Relaxed structures from a DFT study of O2 adsorbed on bare TiN(111), ending in Ti

They can include metastable forms and reference structures, such as a clean host or a free molecule. Learned potentials proposed many of the starting structures, and made any amorphous part.

A slab (N36O14Ti48, net moment 5.1 μB), relaxed in r2SCAN+rVV10 with the first 48 atoms held:
98
Lattice="10.3475 0 0 -5.1737 8.9612 0 0 0 25" pbc="T T F"
O 1.725 0 5
O 6.898 0 5
O -0.862 1.494 5
O 4.311 1.494 5
O 1.725 2.987 5
O 6.898 2.987 5
O -0.862 4.481 5
O 4.311 4.481 5
O -3.449 5.974 5
O 1.725 5.974 5
O -0.862 7.468 5
O 4.311 7.468 5
Ti 3.449 0 5.95
Ti 8.623 0 5.95
Ti 0.862 1.494 5.95
Ti 6.036 1.494 5.95
Ti -1.725 2.987 5.95
Ti 3.449 2.987 5.95
Ti 0.862 4.481 5.95
Ti 6.036 4.481 5.95
Ti -1.725 5.974 5.95
Ti 3.449 5.974 5.95
Ti -4.311 7.468 5.95
Ti 0.862 7.468 5.95
N 0 0 7.17
N 5.174 0 7.17
N 2.587 1.494 7.17
N 7.761 1.494 7.17
N 0 2.987 7.17
N 5.174 2.987 7.17
N -2.587 4.481 7.17
N 2.587 4.481 7.17
N 0 5.974 7.17
N 5.174 5.974 7.17
N -2.587 7.468 7.17
N 2.587 7.468 7.17
Ti 1.725 0 8.389
Ti 6.898 0 8.389
Ti -0.862 1.494 8.389
Ti 4.311 1.494 8.389
Ti 1.725 2.987 8.389
Ti 6.898 2.987 8.389
Ti -0.862 4.481 8.389
Ti 4.311 4.481 8.389
Ti -3.449 5.974 8.389
Ti 1.725 5.974 8.389
Ti -0.862 7.468 8.389
Ti 4.311 7.468 8.389
N 3.446 0.003 9.624
N 8.625 0.003 9.623
N 0.858 1.494 9.626
N 6.039 1.497 9.624
N -1.722 2.984 9.626
N 3.452 2.989 9.626
N 0.864 4.482 9.626
N 6.04 4.479 9.625
N -1.724 5.977 9.626
N 3.454 5.979 9.624
N -4.31 7.471 9.624
N 0.865 7.474 9.624
Ti 2.587 7.468 10.842
Ti 5.167 0.013 10.858
Ti 2.574 1.506 10.853
Ti 7.751 1.486 10.869
Ti 0.007 2.998 10.858
Ti 5.172 2.978 10.864
Ti -2.57 4.475 10.854
Ti 2.594 4.489 10.863
Ti 0.005 5.984 10.863
Ti 5.188 5.974 10.858
Ti -2.592 7.461 10.864
Ti 5.173 8.949 10.868
N 1.733 0 12.085
N 6.9 0.003 12.088
N -0.86 1.496 12.077
N 4.311 1.499 12.07
N 1.733 2.995 12.078
N 6.896 2.994 12.085
N -0.859 4.491 12.078
N 4.311 4.479 12.079
N -3.444 5.976 12.07
N 1.722 5.968 12.081
N -0.862 7.466 12.079
N 4.314 7.47 12.088
Ti 3.498 0.021 13.175
Ti 3.46 2.964 13.192
Ti 0.84 4.439 13.19
Ti 6.031 4.532 13.175
Ti -1.749 5.972 13.192
Ti 3.445 5.992 13.177
Ti 0.881 7.473 13.177
Ti 8.653 0.05 13.349
Ti 0.85 1.44 13.261
Ti 6.116 1.493 13.28
Ti 8.585 2.949 13.261
Ti -4.349 7.536 13.28
O 0.028 0.028 14.325
O 7.773 1.532 14.325

A slab (N36O14Ti48, net moment 5.1 μB), relaxed in r2SCAN+rVV10 with the first 48 atoms held:
98
Lattice="10.3475 0 0 -5.1737 8.9612 0 0 0 25" pbc="T T F"
O 1.725 0 5
O 6.898 0 5
O -0.862 1.494 5
O 4.311 1.494 5
O 1.725 2.987 5
O 6.898 2.987 5
O -0.862 4.481 5
O 4.311 4.481 5
O -3.449 5.974 5
O 1.725 5.974 5
O -0.862 7.468 5
O 4.311 7.468 5
Ti 3.449 0 5.95
Ti 8.623 0 5.95
Ti 0.862 1.494 5.95
Ti 6.036 1.494 5.95
Ti -1.725 2.987 5.95
Ti 3.449 2.987 5.95
Ti 0.862 4.481 5.95
Ti 6.036 4.481 5.95
Ti -1.725 5.974 5.95
Ti 3.449 5.974 5.95
Ti -4.311 7.468 5.95
Ti 0.862 7.468 5.95
N 0 0 7.17
N 5.174 0 7.17
N 2.587 1.494 7.17
N 7.761 1.494 7.17
N 0 2.987 7.17
N 5.174 2.987 7.17
N -2.587 4.481 7.17
N 2.587 4.481 7.17
N 0 5.974 7.17
N 5.174 5.974 7.17
N -2.587 7.468 7.17
N 2.587 7.468 7.17
Ti 1.725 0 8.389
Ti 6.898 0 8.389
Ti -0.862 1.494 8.389
Ti 4.311 1.494 8.389
Ti 1.725 2.987 8.389
Ti 6.898 2.987 8.389
Ti -0.862 4.481 8.389
Ti 4.311 4.481 8.389
Ti -3.449 5.974 8.389
Ti 1.725 5.974 8.389
Ti -0.862 7.468 8.389
Ti 4.311 7.468 8.389
N 3.449 0.002 9.623
N 8.626 0.002 9.627
N 0.868 1.492 9.625
N 6.034 1.497 9.622
N -1.722 2.989 9.627
N 3.449 2.99 9.625
N 0.866 4.479 9.625
N 6.04 4.487 9.624
N -1.725 5.976 9.624
N 3.45 5.976 9.627
N -4.306 7.474 9.626
N 0.86 7.47 9.623
Ti 5.172 0.002 10.842
Ti 10.335 0.002 10.858
Ti 2.599 1.5 10.867
Ti 7.752 1.495 10.86
Ti 0 2.97 10.855
Ti 5.17 2.999 10.86
Ti -2.574 4.481 10.866
Ti 2.598 4.482 10.866
Ti -0.004 5.965 10.858
Ti 5.172 5.992 10.853
Ti -2.576 7.46 10.866
Ti 2.577 7.47 10.861
N 1.73 0.002 12.077
N 6.91 0.004 12.079
N 4.313 1.496 12.086
N 9.479 1.501 12.077
N 1.729 2.998 12.086
N 6.906 2.99 12.08
N -0.861 4.482 12.07
N 4.312 4.485 12.073
N -3.447 5.969 12.086
N 1.733 5.979 12.079
N -0.862 7.471 12.086
N 4.305 7.468 12.075
Ti 8.683 0.01 13.192
Ti 6.038 1.487 13.176
Ti -1.694 3.013 13.193
Ti 0.83 4.518 13.174
Ti 6.008 4.458 13.175
Ti 3.479 5.968 13.194
Ti 0.863 7.487 13.176
Ti 3.413 0.009 13.346
Ti 0.927 1.515 13.263
Ti 3.426 2.919 13.275
Ti -1.745 6.056 13.28
Ti -4.247 7.463 13.263
O 2.552 1.502 14.323
O -2.624 7.462 14.322

A slab (N36O14Ti48), relaxed in rev-vdW-DF2 with the first 48 atoms held:
98
Lattice="10.362 0 0 -5.181 8.9737 0 0 0 25.035" pbc="T T F"
O 1.727 0 5.007
O 6.908 0 5.007
O -0.863 1.496 5.007
O 4.317 1.496 5.007
O 1.727 2.991 5.007
O 6.908 2.991 5.007
O -0.863 4.487 5.007
O 4.317 4.487 5.007
O -3.454 5.982 5.007
O 1.727 5.982 5.007
O -0.863 7.479 5.007
O 4.317 7.479 5.007
Ti 3.454 0 5.958
Ti 8.635 0 5.958
Ti 0.863 1.496 5.958
Ti 6.045 1.496 5.958
Ti -1.727 2.991 5.958
Ti 3.454 2.991 5.958
Ti 0.863 4.487 5.958
Ti 6.045 4.487 5.958
Ti -1.727 5.982 5.958
Ti 3.454 5.982 5.958
Ti -4.317 7.479 5.958
Ti 0.863 7.479 5.958
N 0 0 7.18
N 5.181 0 7.18
N 2.591 1.496 7.18
N 7.772 1.496 7.18
N 0 2.991 7.18
N 5.181 2.991 7.18
N -2.591 4.487 7.18
N 2.591 4.487 7.18
N 0 5.982 7.18
N 5.181 5.982 7.18
N -2.591 7.479 7.18
N 2.591 7.479 7.18
Ti 1.727 0 8.401
Ti 6.908 0 8.401
Ti -0.863 1.496 8.401
Ti 4.317 1.496 8.401
Ti 1.727 2.991 8.401
Ti 6.908 2.991 8.401
Ti -0.863 4.487 8.401
Ti 4.317 4.487 8.401
Ti -3.454 5.982 8.401
Ti 1.727 5.982 8.401
Ti -0.863 7.479 8.401
Ti 4.317 7.479 8.401
N 3.454 0.002 9.637
N 8.641 0.003 9.638
N 0.869 1.495 9.639
N 6.042 1.5 9.636
N -1.724 2.993 9.638
N 3.453 2.992 9.638
N 0.867 4.485 9.636
N 6.047 4.493 9.636
N -1.727 5.986 9.637
N 3.456 5.984 9.638
N -4.312 7.483 9.64
N 0.861 7.479 9.636
Ti 5.184 0.002 10.855
Ti 10.358 0.001 10.878
Ti 2.605 1.5 10.884
Ti 7.763 1.497 10.871
Ti -0.002 2.973 10.868
Ti 5.179 3.004 10.872
Ti -2.579 4.487 10.878
Ti 2.6 4.489 10.879
Ti -0.002 5.971 10.87
Ti 5.18 6.002 10.868
Ti -2.577 7.474 10.884
Ti 2.58 7.481 10.872
N 1.723 0.002 12.093
N 6.916 0.003 12.104
N 4.327 1.494 12.114
N 9.492 1.501 12.113
N 1.728 3.004 12.102
N 6.914 2.993 12.102
N -0.862 4.485 12.103
N 4.318 4.494 12.104
N 1.735 5.986 12.101
N 6.907 5.975 12.101
N -0.854 7.483 12.113
N 4.31 7.479 12.111
Ti 8.676 0.007 13.189
Ti 6.052 1.493 13.181
Ti -1.708 3.012 13.196
Ti 0.838 4.525 13.183
Ti 6.021 4.462 13.183
Ti 3.473 5.976 13.197
Ti 0.87 7.489 13.179
Ti 3.368 0.006 13.348
Ti 0.937 1.518 13.273
Ti 3.419 2.921 13.288
Ti -1.763 6.063 13.291
Ti -4.245 7.469 13.274
O 2.567 1.524 14.367
O -2.616 7.454 14.367

A slab (N36O14Ti48), relaxed in vdW-DF2 with the first 48 atoms held:
98
Lattice="10.6041 0 0 -5.3021 9.1834 0 0 0 25.62" pbc="T T F"
O 1.768 0 5.124
O 7.069 0 5.124
O -0.883 1.531 5.124
O 4.418 1.531 5.124
O 1.768 3.061 5.124
O 7.069 3.061 5.124
O -0.883 4.592 5.124
O 4.418 4.592 5.124
O -3.535 6.122 5.124
O 1.768 6.122 5.124
O -0.883 7.653 5.124
O 4.418 7.653 5.124
Ti 3.534 0 6.098
Ti 8.837 0 6.098
Ti 0.883 1.531 6.098
Ti 6.186 1.531 6.098
Ti -1.768 3.061 6.098
Ti 3.534 3.061 6.098
Ti 0.883 4.592 6.098
Ti 6.186 4.592 6.098
Ti -1.768 6.122 6.098
Ti 3.534 6.122 6.098
Ti -4.418 7.653 6.098
Ti 0.883 7.653 6.098
N 0 0 7.348
N 5.302 0 7.348
N 2.651 1.531 7.348
N 7.953 1.531 7.348
N 0 3.061 7.348
N 5.302 3.061 7.348
N -2.651 4.592 7.348
N 2.651 4.592 7.348
N 0 6.122 7.348
N 5.302 6.122 7.348
N -2.651 7.653 7.348
N 2.651 7.653 7.348
Ti 1.768 0 8.597
Ti 7.069 0 8.597
Ti -0.883 1.531 8.597
Ti 4.418 1.531 8.597
Ti 1.768 3.061 8.597
Ti 7.069 3.061 8.597
Ti -0.883 4.592 8.597
Ti 4.418 4.592 8.597
Ti -3.535 6.122 8.597
Ti 1.768 6.122 8.597
Ti -0.883 7.653 8.597
Ti 4.418 7.653 8.597
N 3.534 0.002 9.86
N 8.843 0.002 9.86
N 0.89 1.529 9.862
N 6.182 1.534 9.858
N -1.764 3.063 9.861
N 3.533 3.061 9.861
N 0.886 4.588 9.858
N 6.188 4.598 9.857
N -1.768 6.125 9.86
N 3.536 6.124 9.861
N -4.412 7.658 9.863
N 0.88 7.653 9.858
Ti 5.303 0.001 11.099
Ti 10.602 0.001 11.127
Ti 2.669 1.536 11.14
Ti 7.941 1.53 11.123
Ti -0.001 3.037 11.116
Ti 5.298 3.078 11.118
Ti -2.64 4.592 11.13
Ti 2.661 4.594 11.131
Ti -0.003 6.106 11.117
Ti 5.301 6.146 11.116
Ti -2.634 7.647 11.141
Ti 2.638 7.656 11.124
N 1.764 0.001 12.373
N 7.077 0.002 12.391
N 4.427 1.53 12.396
N 9.713 1.534 12.394
N 1.767 3.074 12.383
N 7.076 3.062 12.386
N -0.882 4.587 12.382
N 4.419 4.6 12.382
N 1.775 6.125 12.385
N 7.068 6.113 12.383
N -0.875 7.656 12.395
N 4.41 7.654 12.392
Ti 8.893 0.006 13.496
Ti 6.186 1.525 13.481
Ti -1.743 3.084 13.504
Ti 0.852 4.634 13.487
Ti 6.156 4.561 13.486
Ti 3.559 6.111 13.504
Ti 0.882 7.666 13.479
Ti 0.95 1.557 13.594
Ti 3.501 2.999 13.612
Ti -1.801 6.195 13.614
Ti -4.353 7.639 13.593
Ti 3.451 0.006 13.685
O 2.629 1.561 14.679
O -2.675 7.626 14.679

A slab (N36O14Ti48, net moment 2.7 μB), relaxed in RPBE with the first 48 atoms held:
98
Lattice="10.4686 0 0 -5.2343 9.066 0 0 0 25.2925" pbc="T T F"
O 1.745 0 5.059
O 6.979 0 5.059
O -0.872 1.512 5.059
O 4.361 1.512 5.059
O 1.745 3.022 5.059
O 6.979 3.022 5.059
O -0.872 4.533 5.059
O 4.361 4.533 5.059
O -3.489 6.044 5.059
O 1.745 6.044 5.059
O -0.872 7.555 5.059
O 4.361 7.555 5.059
Ti 3.489 0 6.02
Ti 8.724 0 6.02
Ti 0.872 1.512 6.02
Ti 6.107 1.512 6.02
Ti -1.745 3.022 6.02
Ti 3.489 3.022 6.02
Ti 0.872 4.533 6.02
Ti 6.107 4.533 6.02
Ti -1.745 6.044 6.02
Ti 3.489 6.044 6.02
Ti -4.361 7.555 6.02
Ti 0.872 7.555 6.02
N 0 0 7.254
N 5.234 0 7.254
N 2.617 1.512 7.254
N 7.852 1.512 7.254
N 0 3.022 7.254
N 5.234 3.022 7.254
N -2.617 4.533 7.254
N 2.617 4.533 7.254
N 0 6.044 7.254
N 5.234 6.044 7.254
N -2.617 7.555 7.254
N 2.617 7.555 7.254
Ti 1.745 0 8.487
Ti 6.979 0 8.487
Ti -0.872 1.512 8.487
Ti 4.361 1.512 8.487
Ti 1.745 3.022 8.487
Ti 6.979 3.022 8.487
Ti -0.872 4.533 8.487
Ti 4.361 4.533 8.487
Ti -3.489 6.044 8.487
Ti 1.745 6.044 8.487
Ti -0.872 7.555 8.487
Ti 4.361 7.555 8.487
N 3.489 0.002 9.736
N 8.729 0.003 9.737
N 0.878 1.51 9.738
N 6.104 1.515 9.734
N -1.742 3.024 9.738
N 3.489 3.023 9.738
N 0.876 4.531 9.735
N 6.11 4.54 9.735
N -1.745 6.047 9.737
N 3.491 6.046 9.738
N -4.356 7.561 9.739
N 0.87 7.556 9.734
Ti 5.235 0.002 10.967
Ti 10.462 0.002 10.991
Ti 2.634 1.515 10.998
Ti 7.841 1.512 10.984
Ti -0.001 3.001 10.98
Ti 5.231 3.037 10.984
Ti -2.604 4.534 10.992
Ti 2.629 4.534 10.993
Ti -0.003 6.031 10.982
Ti 5.233 6.066 10.98
Ti -2.602 7.55 10.999
Ti 2.605 7.558 10.985
N 1.742 0.002 12.223
N 6.988 0.004 12.227
N 4.372 1.511 12.241
N 9.59 1.516 12.234
N 1.747 3.036 12.23
N 6.985 3.024 12.226
N -0.87 4.531 12.225
N 4.363 4.541 12.226
N 1.753 6.048 12.225
N 6.979 6.036 12.23
N -0.863 7.56 12.24
N 4.354 7.557 12.232
Ti 8.771 0.008 13.324
Ti 6.115 1.507 13.312
Ti -1.722 3.044 13.33
Ti 6.079 4.504 13.315
Ti 0.842 4.576 13.315
Ti 3.512 6.038 13.33
Ti 0.88 7.569 13.31
Ti 0.95 1.538 13.408
Ti 3.455 2.946 13.424
Ti -1.779 6.133 13.427
Ti -4.285 7.543 13.409
Ti 3.405 0.007 13.489
O 2.588 1.54 14.516
O -2.648 7.531 14.516
